Relaxed point defects in Ba6ZrO8 (Fm-3m)

Each is one defect in a periodic cell, named by the atoms that it adds and removes. Nearby atoms may have rearranged, and its site needn't be the most stable one. Unless it was free, the lattice is the bulk crystal's, which may come from another functional.

N in place of one O atom (Ba24NO31Zr4, charge +2, atomic moments summing to 0.7 μB), loosely relaxed in r2SCAN:
60
Lattice="0 10.7747 0 -10.7747 0 0 0 0 10.7747" pbc="T T T"
O -2.297 0.037 0.001
O -9.964 1.584 0.003
Ba -2.785 2.781 -0.001
Ba -7.812 3.016 0
O -5.265 3.262 -0.001
O -3.211 5.425 0
O -0.031 8.454 -0.001
Zr -0.292 10.447 0.001
O -5.392 5.395 2.138
O -0.141 10.629 2.102
Ba -5.358 2.711 2.737
O -2.617 2.693 2.657
O -8.053 2.752 2.68
Ba -8.069 5.442 2.749
Ba -2.712 5.382 2.747
Ba -0.023 7.987 2.706
O -2.706 8.08 2.695
O -8.096 8.168 2.666
Ba -2.783 10.762 2.71
Ba -8.132 0.052 2.778
Ba -10.732 2.639 2.793
Ba -5.403 8.084 2.754
O -5.484 0.016 3.237
O 0 5.281 3.236
Zr -5.417 0.009 5.385
O -7.618 0.073 5.385
O -5.36 2.18 5.385
Ba -2.678 2.658 5.386
Ba -8.002 2.794 5.386
O -10.732 3.14 5.389
O -8.618 5.438 5.388
O -2.15 5.353 5.385
Zr -0.007 5.353 5.386
O -0.034 7.484 5.385
Ba -8.144 8.138 5.386
Ba -2.697 8.099 5.387
O -5.439 8.64 5.387
O -3.283 10.767 5.388
O -5.485 0.016 7.533
O -0.001 5.283 7.536
Ba -8.131 0.053 7.996
Ba -10.732 2.64 7.984
Ba -5.358 2.713 8.035
Ba -8.069 5.442 8.025
Ba -2.711 5.383 8.028
Ba -5.403 8.084 8.02
O -2.619 2.694 8.116
O -8.053 2.752 8.095
Ba -0.023 7.992 8.065
O -2.706 8.08 8.078
O -8.096 8.169 8.107
Ba -2.785 10.763 8.067
O -5.392 5.396 8.633
O -0.143 10.633 8.673
N -8.999 0.574 10.772
Zr -5.33 5.473 10.773
O -7.524 5.566 10.772
O -5.376 7.585 10.772
Ba -2.797 8.02 10.774
Ba -8.006 8.078 10.773

N in place of one O atom (Ba48NO63Zr8, charge -1), relaxed in r2SCAN:
120
Lattice="-10.7747 0 10.7747 0 10.7747 10.7747 -10.7747 10.7747 0" pbc="T T T"
O -5.396 5.386 2.163
O -10.816 10.775 2.195
O -2.709 2.703 2.703
Ba -0.013 2.682 2.682
Ba -2.708 5.381 2.688
O -8.095 8.061 2.715
Ba -8.124 10.775 2.676
O -5.397 2.163 5.387
Ba -2.708 2.688 5.381
O -8.624 5.387 5.388
O -2.17 5.388 5.388
Zr -0.009 5.388 5.388
O -10.787 7.547 5.388
Ba -8.092 8.087 5.387
Ba -2.708 8.087 5.394
O -5.397 8.611 5.389
O -14.009 10.775 5.384
O -7.547 10.775 5.42
Zr -5.397 10.775 5.396
Ba -8.092 13.463 5.387
O -10.787 14.003 5.389
O -10.786 5.388 7.548
O -16.166 10.774 7.532
O -10.786 16.162 7.548
O -5.397 10.774 7.557
O -8.095 2.714 8.062
Ba -8.092 5.386 8.087
Ba -2.707 5.394 8.087
Ba -16.185 8.101 8.101
O -13.481 8.08 8.081
Ba -10.78 8.076 8.076
O -8.091 8.083 8.083
Ba -5.391 8.089 8.089
O -2.709 8.072 8.072
Ba -0.014 8.093 8.093
Ba -13.483 10.775 8.073
Ba -8.084 10.775 8.081
Ba -2.7 10.775 8.121
Ba -16.184 13.449 8.101
O -13.481 13.47 8.081
Ba -10.78 13.474 8.077
O -8.091 13.467 8.083
Ba -5.391 13.461 8.089
Ba -8.092 16.163 8.088
O -5.397 5.389 8.612
O -10.787 10.775 8.615
O -10.816 2.195 10.775
Ba -8.123 2.675 10.776
O -14.009 5.384 10.775
O -7.548 5.42 10.775
Zr -5.397 5.395 10.775
O -16.167 7.532 10.775
O -5.397 7.557 10.775
Ba -13.483 8.072 10.775
Ba -8.084 8.081 10.775
Ba -2.7 8.121 10.775
O -10.787 8.615 10.775
Zr -21.454 10.775 10.775
N -19.398 10.774 10.775
O -12.947 10.775 10.775
Zr -10.788 10.775 10.775
O -8.631 10.775 10.775
O -2.284 10.775 10.774
O -10.788 12.935 10.775
Ba -2.701 13.429 10.775
Ba -13.483 13.478 10.775
Ba -8.084 13.469 10.775
O -16.167 14.018 10.775
O -5.398 13.993 10.775
O -7.548 16.13 10.775
O -14.009 16.166 10.775
Zr -5.397 16.155 10.775
Ba -8.122 18.874 10.776
O -10.815 19.354 10.775
O -10.788 10.775 12.935
O -16.171 16.163 12.938
Ba -16.185 8.101 13.449
Ba -2.701 10.775 13.429
Ba -16.185 13.448 13.448
Ba -8.092 5.386 13.463
O -13.481 8.081 13.469
Ba -10.78 8.076 13.474
O -8.091 8.083 13.467
Ba -5.391 8.088 13.461
Ba -13.483 10.775 13.478
Ba -8.084 10.775 13.469
O -18.87 13.489 13.49
O -13.481 13.469 13.469
Ba -10.781 13.474 13.474
O -8.091 13.467 13.467
Ba -5.391 13.461 13.461
Ba -13.482 16.169 13.463
Ba -8.092 16.164 13.463
O -13.484 18.847 13.478
Ba -10.788 18.867 13.457
O -10.787 5.389 14.003
O -16.167 10.775 14.019
O -5.398 10.775 13.994
O -10.787 16.162 14.003
O -7.548 10.775 16.13
O -10.787 7.548 16.162
Ba -8.092 8.087 16.164
O -14.009 10.775 16.166
Zr -5.397 10.775 16.155
O -16.171 12.938 16.163
Ba -13.482 13.463 16.169
Ba -8.093 13.462 16.164
O -10.787 14.002 16.162
O -19.399 16.162 16.163
O -12.945 16.162 16.162
Zr -10.784 16.162 16.163
Ba -13.482 18.861 16.156
O -16.171 19.386 16.162
O -13.484 13.478 18.847
O -18.87 18.836 18.836
Ba -8.122 10.775 18.875
Ba -10.788 13.456 18.867
Ba -13.482 16.156 18.861
O -10.815 10.775 19.355
O -16.171 16.161 19.387
